Relaxed surfaces of MoTaSe (P4/nmm)

Miller indices refer to the conventional cell with roughly a = 3.3 Å, c = 10.0 Å. A slab's termination, or an adsorbate's site, needn't be the most stable one. Unless it was free, the lattice is the bulk crystal's, which may come from another functional.

A (001) slab (4 Mo, 4 Se and 4 Ta atoms), relaxed in r2SCAN+rVV10:
12
Lattice="3.3136 0 0 0 3.3136 0 0 0 31.9979" pbc="T T F"
Se 0.828 0.828 7.452
Ta 2.485 2.485 8.722
Mo 0.828 0.828 10.251
Mo 2.485 2.485 11.73
Ta 0.828 0.828 13.267
Se 2.485 2.485 14.53
Se 0.828 0.828 17.468
Ta 2.485 2.485 18.731
Mo 0.828 0.828 20.268
Mo 2.485 2.485 21.746
Ta 0.828 0.828 23.276
Se 2.485 2.485 24.546
